Relaxed structures from a DFT study of Ga on C's site at the coherent twin boundary on (111) in C (Fd-3m)

They can include metastable forms and reference structures, such as a clean host or a free molecule. Learned potentials proposed many of the starting structures, and made any amorphous part.

A guest at one site (C431Ga, charge -1), relaxed in r2SCAN:
432
Lattice="7.5515 -4.3599 0 0 8.7197 0 0 0 37.0507" pbc="T T T"
C 6.292 -2.179 1.496
C 0.001 0.001 1.494
C 2.517 0 1.498
C 5.033 0.001 1.494
C 7.55 0 1.496
C 1.259 2.18 1.498
C 3.775 2.18 1.498
C 6.293 2.18 1.496
C 2.517 4.358 1.494
C 5.035 4.36 1.496
C 1.258 6.539 1.496
C 3.775 6.539 1.496
C 5.034 -2.907 2.011
C 1.258 -0.727 2.01
C 3.775 -0.727 2.01
C 6.289 -0.724 2.006
C 0 1.453 2.01
C 2.517 1.453 2.014
C 5.034 1.453 2.01
C 1.258 3.633 2.01
C 3.775 3.633 2.01
C 6.297 3.635 2.006
C 0 5.813 2.011
C 2.517 5.808 2.006
C 7.55 -2.905 3.55
C 3.774 -0.729 3.55
C 6.286 -0.723 3.542
C 5.036 1.455 3.55
C 1.256 3.633 3.55
C 3.778 3.633 3.55
C 6.299 3.637 3.542
C 2.517 5.806 3.542
C 1.259 7.991 3.55
C 5.034 -2.907 3.551
C 2.517 1.453 3.558
C 0 5.813 3.551
C 6.295 -3.631 4.064
C 5.031 -1.453 4.064
C 7.538 -1.446 4.051
C 1.257 0.726 4.07
C 3.776 0.726 4.07
C 6.291 0.729 4.064
C 2.517 2.908 4.07
C 5.047 2.914 4.051
C 1.257 5.084 4.064
C 3.776 5.084 4.064
C 0.003 7.267 4.064
C 2.517 7.251 4.051
C 6.293 -3.629 5.607
C 5.03 -1.455 5.607
C 7.532 -1.442 5.577
C 1.254 0.724 5.613
C 3.78 0.724 5.613
C 6.292 0.731 5.607
C 2.517 2.912 5.613
C 5.053 2.917 5.577
C 1.255 5.084 5.607
C 3.778 5.084 5.607
C 2.517 7.244 5.577
C 0.004 7.265 5.607
C 6.283 -2.176 6.119
C 0 0 6.126
C 2.517 -0.048 6.103
C 5.034 0 6.126
C 7.543 0.006 6.119
C 1.217 2.204 6.103
C 3.817 2.204 6.103
C 6.302 2.184 6.119
C 2.517 4.359 6.126
C 5.042 4.366 6.119
C 1.257 6.529 6.119
C 3.777 6.529 6.119
C 2.517 -0.219 7.596
C 1.068 2.289 7.596
C 3.965 2.289 7.596
C 6.256 -2.175 7.675
C 0.004 0.002 7.67
C 5.03 0.002 7.67
C 7.528 0.029 7.675
C 6.329 2.185 7.675
C 2.517 4.355 7.67
C 5.057 4.389 7.675
C 1.244 6.505 7.675
C 3.789 6.505 7.675
C 5.034 -2.907 8.187
C 7.503 -2.881 8.177
C 3.777 -0.781 8.177
C 6.28 -0.72 8.189
Ga 2.517 1.453 8.213
C 5.082 1.479 8.177
C 6.305 3.64 8.189
C 1.212 3.662 8.177
C 3.822 3.662 8.177
C 0 5.813 8.187
C 2.517 5.799 8.189
C 1.257 7.939 8.177
C 5.034 -2.907 9.765
C 7.549 -2.899 9.767
C 3.77 -0.732 9.767
C 6.289 -0.725 9.763
C 5.036 1.46 9.767
C 1.251 3.631 9.767
C 3.783 3.631 9.767
C 6.296 3.635 9.763
C 0 5.813 9.765
C 2.517 5.809 9.763
C 1.264 7.988 9.767
C 2.517 1.453 10.004
C 6.292 -2.178 10.285
C 0.002 0.001 10.277
C 2.517 -0.011 10.341
C 5.032 0.001 10.277
C 7.549 0 10.285
C 1.249 2.185 10.341
C 3.784 2.185 10.341
C 6.294 2.182 10.285
C 2.517 4.357 10.277
C 5.036 4.36 10.285
C 1.259 6.538 10.285
C 3.774 6.538 10.285
C 6.29 -2.178 11.832
C 0.001 0 11.827
C 5.033 0 11.828
C 7.548 0.001 11.832
C 6.295 2.182 11.832
C 2.517 4.359 11.828
C 5.038 4.361 11.832
C 1.259 6.536 11.832
C 3.775 6.536 11.832
C 2.517 -0.026 11.863
C 1.236 2.193 11.863
C 3.798 2.193 11.863
C 6.293 -3.632 12.343
C 5.032 -1.453 12.343
C 6.292 0.728 12.343
C 1.257 5.085 12.343
C 3.776 5.085 12.343
C 0.001 7.266 12.343
C 7.541 -1.447 12.364
C 1.254 0.724 12.356
C 3.78 0.724 12.356
C 2.517 2.912 12.356
C 5.044 2.912 12.364
C 2.517 7.254 12.364
C 6.293 -3.632 13.887
C 5.033 -1.453 13.887
C 7.544 -1.449 13.897
C 1.256 0.725 13.892
C 3.778 0.725 13.892
C 6.292 0.727 13.887
C 2.517 2.909 13.892
C 5.041 2.911 13.897
C 1.258 5.085 13.887
C 3.776 5.085 13.887
C 0.001 7.267 13.887
C 2.517 7.258 13.897
C 5.034 -2.907 14.4
C 7.549 -2.906 14.405
C 3.776 -0.729 14.405
C 6.289 -0.725 14.406
C 2.517 1.453 14.402
C 5.036 1.454 14.405
C 1.256 3.634 14.405
C 3.777 3.634 14.405
C 6.296 3.635 14.406
C 0 5.813 14.4
C 2.517 5.809 14.406
C 1.258 7.991 14.405
C 5.034 -2.907 15.942
C 7.55 -2.906 15.944
C 3.776 -0.728 15.944
C 6.29 -0.725 15.944
C 2.517 1.453 15.942
C 5.035 1.453 15.944
C 1.258 3.634 15.944
C 3.776 3.634 15.944
C 6.295 3.634 15.944
C 0 5.813 15.942
C 2.517 5.81 15.944
C 1.258 7.992 15.944
C 6.292 -2.18 16.456
C 0 0 16.458
C 2.517 0 16.456
C 5.033 0 16.458
C 7.55 0 16.456
C 1.258 2.18 16.456
C 3.776 2.18 16.456
C 6.293 2.18 16.456
C 2.517 4.359 16.458
C 5.035 4.36 16.456
C 1.258 6.539 16.456
C 3.775 6.539 16.456
C 3.776 -2.18 17.995
C 6.292 -2.18 17.995
C 0 0 17.996
C 2.517 0 17.995
C 5.034 0 17.996
C 1.258 2.18 17.995
C 3.776 2.18 17.995
C 6.293 2.18 17.995
C -0.001 4.36 17.995
C 2.517 4.359 17.996
C 5.034 4.36 17.995
C 1.258 6.539 17.995
C 6.293 -3.633 18.509
C 2.517 -1.454 18.508
C 5.034 -1.453 18.509
C 1.258 0.727 18.509
C 3.775 0.727 18.509
C 6.293 0.727 18.509
C 0 2.907 18.508
C 2.517 2.906 18.509
C 5.034 2.907 18.508
C 1.258 5.086 18.509
C 3.776 5.086 18.509
C 0 7.266 18.509
C 6.293 -3.633 20.048
C 2.517 -1.453 20.048
C 5.034 -1.453 20.048
C 1.258 0.727 20.048
C 3.775 0.727 20.048
C 6.293 0.727 20.048
C 0 2.907 20.048
C 2.517 2.906 20.048
C 5.034 2.907 20.048
C 1.258 5.086 20.048
C 3.776 5.086 20.048
C 0 7.266 20.048
C 5.034 -2.907 20.561
C 1.258 -0.727 20.561
C 3.775 -0.727 20.561
C 6.293 -0.727 20.561
C 0 1.453 20.561
C 2.517 1.453 20.561
C 5.034 1.453 20.561
C 1.258 3.633 20.561
C 3.776 3.633 20.561
C 6.293 3.633 20.561
C 0 5.813 20.561
C 2.517 5.813 20.561
C 5.034 -2.907 22.1
C 1.258 -0.727 22.1
C 3.775 -0.727 22.1
C 6.293 -0.727 22.1
C 0 1.453 22.1
C 2.517 1.453 22.1
C 5.034 1.453 22.1
C 1.258 3.633 22.1
C 3.776 3.633 22.1
C 6.293 3.633 22.1
C 0 5.813 22.1
C 2.517 5.813 22.1
C 3.775 -2.18 22.613
C 6.293 -2.18 22.613
C 0 0 22.613
C 2.517 0 22.613
C 5.034 0 22.613
C 1.258 2.18 22.613
C 3.775 2.18 22.613
C 6.293 2.18 22.613
C 0 4.36 22.613
C 2.517 4.36 22.613
C 5.034 4.36 22.613
C 1.258 6.54 22.613
C 3.775 -2.18 24.152
C 6.293 -2.18 24.152
C 0 0 24.152
C 2.517 0 24.152
C 5.034 0 24.152
C 1.258 2.18 24.152
C 3.775 2.18 24.152
C 6.293 2.18 24.152
C 0 4.36 24.152
C 2.517 4.36 24.152
C 5.034 4.36 24.152
C 1.258 6.54 24.152
C 6.293 -3.633 24.666
C 2.517 -1.453 24.666
C 5.034 -1.453 24.666
C 1.258 0.727 24.666
C 3.775 0.727 24.666
C 6.293 0.727 24.666
C 0 2.907 24.666
C 2.517 2.907 24.666
C 5.034 2.907 24.666
C 1.258 5.086 24.666
C 3.775 5.086 24.666
C 0 7.266 24.666
C 6.293 -3.633 26.203
C 2.517 -1.453 26.203
C 5.034 -1.453 26.203
C 1.258 0.727 26.203
C 3.775 0.727 26.203
C 6.293 0.727 26.203
C 0 2.907 26.203
C 2.517 2.907 26.203
C 5.034 2.907 26.203
C 1.258 5.086 26.203
C 3.775 5.086 26.203
C 0 7.266 26.203
C 5.034 -2.907 26.72
C 1.258 -0.727 26.72
C 3.775 -0.727 26.72
C 6.293 -0.727 26.72
C 0 1.453 26.72
C 2.517 1.453 26.72
C 5.034 1.453 26.72
C 1.258 3.633 26.72
C 3.775 3.633 26.72
C 6.293 3.633 26.72
C 0 5.813 26.72
C 2.517 5.813 26.72
C 5.034 -2.907 28.283
C 1.258 -0.727 28.283
C 3.775 -0.727 28.283
C 6.293 -0.727 28.283
C 0 1.453 28.283
C 2.517 1.453 28.283
C 5.034 1.453 28.283
C 1.258 3.633 28.283
C 3.775 3.633 28.283
C 6.293 3.633 28.283
C 0 5.813 28.283
C 2.517 5.813 28.283
C 6.293 -3.633 28.8
C 2.517 -1.453 28.8
C 5.034 -1.453 28.8
C 1.258 0.727 28.8
C 3.776 0.727 28.8
C 6.293 0.727 28.8
C 0 2.907 28.8
C 2.517 2.907 28.8
C 5.034 2.907 28.8
C 1.258 5.086 28.8
C 3.775 5.086 28.8
C 0 7.266 28.8
C 6.293 -3.633 30.338
C 2.517 -1.453 30.338
C 5.034 -1.453 30.338
C 1.258 0.727 30.338
C 3.775 0.727 30.338
C 6.293 0.727 30.338
C 0 2.907 30.338
C 2.517 2.907 30.338
C 5.034 2.907 30.338
C 1.258 5.086 30.338
C 3.775 5.086 30.338
C 0 7.266 30.338
C 3.775 -2.18 30.851
C 6.293 -2.18 30.851
C 0 0 30.851
C 2.517 0 30.851
C 5.034 0 30.851
C 1.258 2.18 30.851
C 3.776 2.18 30.851
C 6.293 2.18 30.851
C 0 4.36 30.851
C 2.517 4.36 30.851
C 5.034 4.36 30.851
C 1.258 6.54 30.851
C 3.775 -2.18 32.39
C 6.293 -2.18 32.39
C 0 0 32.39
C 2.517 0 32.39
C 5.034 0 32.39
C 1.258 2.18 32.39
C 3.775 2.18 32.39
C 6.293 2.18 32.39
C 0 4.36 32.39
C 2.517 4.36 32.39
C 5.034 4.36 32.39
C 1.258 6.54 32.39
C 5.034 -2.907 32.903
C 1.258 -0.727 32.903
C 3.775 -0.727 32.903
C 6.293 -0.727 32.903
C 0 1.453 32.903
C 2.517 1.453 32.903
C 5.034 1.453 32.903
C 1.258 3.633 32.903
C 3.775 3.633 32.903
C 6.293 3.633 32.903
C 0 5.813 32.903
C 2.517 5.813 32.903
C 5.034 -2.907 34.442
C 1.258 -0.727 34.442
C 3.775 -0.727 34.442
C 6.293 -0.727 34.442
C 0 1.453 34.442
C 2.517 1.453 34.442
C 5.034 1.453 34.442
C 1.258 3.633 34.442
C 3.775 3.633 34.442
C 6.293 3.633 34.442
C 0 5.813 34.442
C 2.517 5.813 34.442
C 6.293 -3.633 34.956
C 2.517 -1.453 34.956
C 5.034 -1.453 34.956
C 1.259 0.727 34.955
C 3.775 0.727 34.955
C 6.293 0.727 34.956
C 0 2.906 34.956
C 2.517 2.906 34.955
C 5.034 2.906 34.956
C 1.258 5.086 34.956
C 3.776 5.086 34.956
C 0 7.266 34.956
C 6.293 -3.633 36.494
C 2.517 -1.453 36.495
C 5.034 -1.453 36.494
C 1.259 0.727 36.495
C 3.775 0.727 36.495
C 6.292 0.727 36.494
C 0 2.906 36.495
C 2.517 2.906 36.495
C 5.034 2.906 36.495
C 1.258 5.086 36.494
C 3.776 5.086 36.494
C 0 7.266 36.494
C 3.776 -2.18 37.008
C 6.292 -2.18 37.008
C 0.001 0 37.007
C 2.517 0 37.009
C 5.033 0 37.007
C 1.259 2.18 37.009
C 3.775 2.18 37.009
C 6.293 2.18 37.008
C 0 4.36 37.008
C 2.517 4.359 37.007
C 5.034 4.36 37.008
C 1.258 6.539 37.008

A guest at one site (C431Ga, charge -1), relaxed in r2SCAN:
432
Lattice="7.5515 -4.3599 0 0 8.7197 0 0 0 37.0507" pbc="T T T"
C 3.773 -2.178 1.492
C 6.291 -2.179 1.494
C 0 0 1.497
C 2.519 0.001 1.494
C 5.034 0 1.498
C 1.26 2.181 1.494
C 3.779 2.182 1.492
C 6.293 2.178 1.494
C 0 4.357 1.492
C 2.517 4.36 1.498
C 5.032 4.361 1.494
C 1.259 6.538 1.494
C 5.027 -2.903 2.002
C 1.261 -0.728 2.007
C 3.776 -0.726 2.011
C 6.293 -0.727 2.011
C 0 1.456 2.007
C 2.524 1.457 2.002
C 5.035 1.453 2.011
C 1.259 3.633 2.011
C 3.776 3.634 2.011
C 6.29 3.632 2.007
C 0 5.805 2.002
C 2.517 5.813 2.011
C 5.025 -2.901 3.535
C 1.264 -0.729 3.544
C 0 1.459 3.544
C 2.527 1.459 3.535
C 6.288 3.63 3.544
C 0 5.802 3.535
C 3.776 -0.726 3.555
C 6.292 -0.727 3.555
C 5.035 1.453 3.555
C 1.26 3.633 3.555
C 3.775 3.634 3.555
C 2.517 5.812 3.555
C 6.27 -3.62 4.038
C 1.282 0.74 4.038
C 0 7.24 4.038
C 2.519 -1.454 4.069
C 5.033 -1.453 4.067
C 3.777 0.727 4.067
C 6.293 0.725 4.067
C 0 2.909 4.069
C 2.519 2.907 4.067
C 5.032 2.905 4.069
C 1.259 5.085 4.067
C 3.775 5.087 4.067
C 6.285 -3.629 5.562
C 2.521 -1.455 5.617
C 5.038 -1.454 5.615
C 1.267 0.731 5.562
C 3.774 0.724 5.615
C 6.292 0.73 5.615
C 0 2.911 5.617
C 2.514 2.906 5.615
C 5.031 2.904 5.617
C 1.26 5.09 5.615
C 3.778 5.084 5.615
C 0 7.257 5.562
C 0 0 5.895
C 3.782 -2.184 6.133
C 6.297 -2.175 6.131
C 2.519 -0.006 6.131
C 5.034 0 6.129
C 1.255 2.184 6.131
C 3.769 2.176 6.133
C 6.287 2.181 6.131
C 0 4.367 6.133
C 2.517 4.36 6.129
C 5.033 4.354 6.131
C 1.265 6.541 6.131
C 3.788 -2.187 7.683
C 6.288 -2.128 7.697
Ga 0 0 7.68
C 2.565 -0.022 7.697
C 5.035 0 7.679
C 6.25 2.15 7.697
C 1.263 2.232 7.697
C 3.764 2.173 7.683
C 4.987 4.338 7.697
C 0 4.374 7.683
C 2.517 4.36 7.679
C 1.301 6.51 7.697
C 5.038 -2.909 8.206
C 3.815 -0.729 8.194
C 6.276 -0.692 8.194
C 5.013 1.421 8.194
C 2.514 1.451 8.206
C 3.737 3.631 8.194
C 1.276 3.668 8.194
C 0 5.817 8.206
C 2.539 5.781 8.194
C 1.457 -0.841 8.289
C 0 1.683 8.289
C 6.095 3.519 8.289
C 5.039 -2.909 9.777
C 1.3 -0.751 9.797
C 3.788 -0.728 9.773
C 6.288 -0.716 9.773
C 5.027 1.444 9.773
C 0 1.501 9.797
C 2.513 1.451 9.777
C 1.263 3.644 9.773
C 3.764 3.632 9.773
C 6.252 3.609 9.797
C 0 5.818 9.777
C 2.524 5.804 9.773
C 3.78 -2.182 10.289
C 6.289 -2.167 10.307
C 0 0 10.286
C 2.53 -0.003 10.307
C 5.034 0 10.295
C 1.263 2.193 10.307
C 3.772 2.177 10.289
C 6.284 2.17 10.307
C 0 4.365 10.289
C 2.517 4.36 10.295
C 5.021 4.357 10.307
C 1.268 6.53 10.307
C 3.776 -2.18 11.834
C 6.288 -2.174 11.839
C 0 0 11.826
C 2.525 0.002 11.839
C 5.035 0 11.837
C 1.264 2.186 11.839
C 3.776 2.18 11.834
C 6.291 2.173 11.839
C 0 4.36 11.834
C 2.517 4.36 11.837
C 5.027 4.362 11.839
C 1.261 6.533 11.839
C 6.291 -3.632 12.345
C 2.519 -1.454 12.35
C 1.26 0.728 12.345
C 0 2.909 12.35
C 5.033 2.906 12.35
C 0 7.265 12.345
C 5.032 -1.452 12.352
C 3.778 0.728 12.352
C 6.293 0.724 12.352
C 2.519 2.908 12.352
C 1.259 5.084 12.352
C 3.774 5.088 12.352
C 6.293 -3.633 13.886
C 2.518 -1.454 13.889
C 5.033 -1.453 13.89
C 1.259 0.727 13.886
C 3.777 0.728 13.89
C 6.293 0.725 13.89
C 0 2.907 13.889
C 2.519 2.907 13.89
C 5.034 2.906 13.889
C 1.259 5.085 13.89
C 3.774 5.088 13.89
C 0 7.266 13.886
C 5.034 -2.906 14.402
C 1.259 -0.727 14.4
C 3.776 -0.726 14.403
C 6.293 -0.727 14.403
C 0 1.453 14.4
C 2.518 1.454 14.402
C 5.035 1.453 14.403
C 1.259 3.633 14.403
C 3.776 3.634 14.403
C 6.293 3.633 14.4
C 0 5.813 14.402
C 2.517 5.813 14.403
C 5.035 -2.907 15.941
C 1.259 -0.727 15.94
C 3.776 -0.726 15.942
C 6.293 -0.727 15.942
C 0 1.453 15.94
C 2.517 1.453 15.941
C 5.035 1.453 15.942
C 1.259 3.633 15.942
C 3.776 3.633 15.942
C 6.293 3.633 15.94
C 0 5.813 15.941
C 2.517 5.813 15.942
C 3.776 -2.18 16.455
C 6.293 -2.18 16.454
C 0 0 16.453
C 2.517 0 16.454
C 5.034 0 16.455
C 1.259 2.18 16.454
C 3.776 2.18 16.455
C 6.293 2.18 16.454
C 0 4.36 16.455
C 2.517 4.36 16.455
C 5.035 4.36 16.454
C 1.259 6.54 16.454
C 3.776 -2.18 17.994
C 6.293 -2.18 17.994
C 0 0 17.993
C 2.517 0 17.994
C 5.034 0 17.994
C 1.259 2.18 17.994
C 3.776 2.18 17.994
C 6.293 2.18 17.994
C 0 4.36 17.994
C 2.517 4.36 17.994
C 5.035 4.36 17.994
C 1.259 6.54 17.994
C 6.293 -3.633 18.507
C 2.517 -1.453 18.507
C 5.035 -1.453 18.507
C 1.259 0.727 18.507
C 3.776 0.727 18.507
C 6.293 0.727 18.507
C 0 2.907 18.507
C 2.517 2.907 18.507
C 5.035 2.907 18.507
C 1.259 5.087 18.507
C 3.776 5.087 18.507
C 0 7.267 18.507
C 6.293 -3.633 20.046
C 2.517 -1.453 20.046
C 5.035 -1.453 20.046
C 1.259 0.727 20.046
C 3.776 0.727 20.046
C 6.293 0.727 20.046
C 0 2.907 20.046
C 2.517 2.907 20.046
C 5.034 2.907 20.046
C 1.259 5.087 20.046
C 3.776 5.087 20.046
C 0 7.267 20.046
C 5.035 -2.907 20.559
C 1.259 -0.727 20.559
C 3.776 -0.727 20.559
C 6.293 -0.727 20.559
C 0 1.453 20.559
C 2.517 1.453 20.559
C 5.034 1.453 20.559
C 1.259 3.633 20.559
C 3.776 3.633 20.559
C 6.293 3.633 20.559
C 0 5.813 20.559
C 2.517 5.813 20.559
C 5.034 -2.907 22.098
C 1.259 -0.727 22.098
C 3.776 -0.727 22.098
C 6.293 -0.727 22.098
C 0 1.453 22.098
C 2.517 1.453 22.098
C 5.034 1.453 22.098
C 1.259 3.633 22.098
C 3.776 3.633 22.098
C 6.293 3.633 22.098
C 0 5.813 22.098
C 2.517 5.813 22.098
C 3.776 -2.18 22.611
C 6.293 -2.18 22.611
C 0 0 22.611
C 2.517 0 22.611
C 5.034 0 22.611
C 1.259 2.18 22.611
C 3.776 2.18 22.611
C 6.293 2.18 22.611
C 0 4.36 22.611
C 2.517 4.36 22.611
C 5.034 4.36 22.611
C 1.259 6.54 22.611
C 3.776 -2.18 24.15
C 6.293 -2.18 24.15
C 0 0 24.15
C 2.517 0 24.15
C 5.034 0 24.15
C 1.259 2.18 24.15
C 3.776 2.18 24.15
C 6.293 2.18 24.15
C 0 4.36 24.15
C 2.517 4.36 24.15
C 5.034 4.36 24.15
C 1.259 6.54 24.15
C 6.293 -3.633 24.664
C 2.517 -1.453 24.664
C 5.034 -1.453 24.664
C 1.259 0.727 24.664
C 3.776 0.727 24.664
C 6.293 0.727 24.664
C 0 2.907 24.664
C 2.517 2.907 24.664
C 5.034 2.907 24.664
C 1.259 5.087 24.664
C 3.776 5.087 24.664
C 0 7.266 24.664
C 6.293 -3.633 26.201
C 2.517 -1.453 26.201
C 5.034 -1.453 26.201
C 1.259 0.727 26.201
C 3.776 0.727 26.201
C 6.293 0.727 26.201
C 0 2.907 26.201
C 2.517 2.907 26.201
C 5.034 2.907 26.201
C 1.259 5.087 26.201
C 3.776 5.087 26.201
C 0 7.266 26.201
C 5.034 -2.907 26.718
C 1.259 -0.727 26.718
C 3.776 -0.727 26.718
C 6.293 -0.727 26.718
C 0 1.453 26.718
C 2.517 1.453 26.718
C 5.034 1.453 26.718
C 1.259 3.633 26.718
C 3.776 3.633 26.718
C 6.293 3.633 26.718
C 0 5.813 26.718
C 2.517 5.813 26.718
C 5.034 -2.907 28.281
C 1.259 -0.727 28.281
C 3.776 -0.727 28.281
C 6.293 -0.727 28.281
C 0 1.453 28.281
C 2.517 1.453 28.281
C 5.034 1.453 28.281
C 1.259 3.633 28.281
C 3.776 3.633 28.281
C 6.293 3.633 28.281
C 0 5.813 28.281
C 2.517 5.813 28.281
C 6.293 -3.633 28.798
C 2.517 -1.453 28.798
C 5.034 -1.453 28.798
C 1.259 0.727 28.798
C 3.776 0.727 28.798
C 6.293 0.727 28.798
C 0 2.907 28.798
C 2.517 2.907 28.798
C 5.034 2.907 28.798
C 1.259 5.087 28.798
C 3.776 5.087 28.798
C 0 7.266 28.798
C 6.293 -3.633 30.336
C 2.517 -1.453 30.336
C 5.034 -1.453 30.336
C 1.259 0.727 30.336
C 3.776 0.727 30.336
C 6.293 0.727 30.336
C 0 2.907 30.336
C 2.517 2.907 30.336
C 5.034 2.907 30.336
C 1.259 5.087 30.336
C 3.776 5.087 30.336
C 0 7.266 30.336
C 3.776 -2.18 30.849
C 6.293 -2.18 30.849
C 0 0 30.849
C 2.517 0 30.849
C 5.034 0 30.849
C 1.259 2.18 30.849
C 3.776 2.18 30.849
C 6.293 2.18 30.849
C 0 4.36 30.849
C 2.517 4.36 30.849
C 5.034 4.36 30.849
C 1.259 6.54 30.849
C 3.776 -2.18 32.388
C 6.293 -2.18 32.388
C 0 0 32.388
C 2.517 0 32.388
C 5.034 0 32.388
C 1.259 2.18 32.388
C 3.776 2.18 32.388
C 6.293 2.18 32.388
C 0 4.36 32.388
C 2.517 4.36 32.388
C 5.034 4.36 32.388
C 1.259 6.54 32.388
C 5.034 -2.907 32.902
C 1.259 -0.727 32.901
C 3.776 -0.727 32.901
C 6.293 -0.727 32.901
C 0 1.453 32.901
C 2.517 1.453 32.902
C 5.035 1.453 32.901
C 1.259 3.633 32.901
C 3.776 3.633 32.901
C 6.293 3.633 32.901
C 0 5.813 32.902
C 2.517 5.813 32.901
C 5.034 -2.906 34.441
C 1.259 -0.727 34.44
C 3.776 -0.726 34.44
C 6.293 -0.727 34.44
C 0 1.453 34.44
C 2.517 1.453 34.441
C 5.035 1.453 34.44
C 1.259 3.633 34.44
C 3.776 3.633 34.44
C 6.293 3.633 34.44
C 0 5.813 34.441
C 2.517 5.813 34.44
C 6.293 -3.633 34.954
C 2.517 -1.453 34.953
C 5.034 -1.453 34.954
C 1.259 0.727 34.954
C 3.776 0.727 34.954
C 6.293 0.726 34.954
C 0 2.906 34.953
C 2.518 2.907 34.954
C 5.035 2.907 34.953
C 1.259 5.086 34.954
C 3.776 5.087 34.954
C 0 7.266 34.954
C 6.293 -3.633 36.494
C 2.517 -1.453 36.492
C 5.034 -1.453 36.493
C 1.259 0.727 36.494
C 3.777 0.727 36.493
C 6.293 0.726 36.493
C 0 2.906 36.492
C 2.518 2.907 36.493
C 5.035 2.907 36.492
C 1.259 5.086 36.493
C 3.775 5.087 36.493
C 0 7.266 36.494
C 3.774 -2.179 37.005
C 6.292 -2.179 37.006
C 0 0 37.008
C 2.518 0 37.006
C 5.034 0 37.007
C 1.259 2.181 37.006
C 3.778 2.181 37.005
C 6.293 2.179 37.006
C 0 4.357 37.005
C 2.517 4.36 37.007
C 5.034 4.36 37.006
C 1.259 6.539 37.006
